Relaxed structures: PdTl2Br4Cl2

In PdTl2Br4Cl2, every Tl atom was replaced by Al, Ga or In. Each began in the structure of PdTl2Br4Cl2, and the atoms and the lattice relaxed within its symmetry.

PdTl2Br4Cl2 (I4/mmm), relaxed in PBEsol (GPAW):
{"group": "I4/mmm", "cell": {"a": 7.09, "c": 9.784}, "sites": [["Br", "8h", 0.2457, 0.2457, 0], ["Cl", "4e", 0, 0, 0.2365], ["Pd", "2a", 0, 0, 0], ["Tl", "4d", 0, 0.5, 0.25]]}

PdGa2Br4Cl2 (I4/mmm), unstable to distortion according to a learned potential, relaxed in r2SCAN (VASP):
{"group": "I4/mmm", "cell": {"a": 7.172, "c": 9.524}, "sites": [["Br", "8h", 0.2436, 0.2436, 0], ["Cl", "4e", 0, 0, 0.2434], ["Ga", "4d", 0, 0.5, 0.25], ["Pd", "2a", 0, 0, 0]]}

PdAl2Br4Cl2 (I4/mmm), held on the lattice of PdTl2Br4Cl2, relaxed in PBEsol (GPAW):
{"group": "I4/mmm", "cell": {"a": 7.09, "c": 9.79}, "sites": [["Al", "4d", 0, 0.5, 0.25], ["Br", "8h", 0.2464, 0.2464, 0], ["Cl", "4e", 0, 0, 0.2366], ["Pd", "2a", 0, 0, 0]]}

PdAl2Br4Cl2 (I4/mmm), held on the lattice of PdTl2Br4Cl2, relaxed in r2SCAN (VASP):
{"group": "I4/mmm", "cell": {"a": 7.218, "c": 10.006}, "sites": [["Al", "4d", 0, 0.5, 0.25], ["Br", "8h", 0.243, 0.243, 0], ["Cl", "4e", 0, 0, 0.2328], ["Pd", "2a", 0, 0, 0]]}
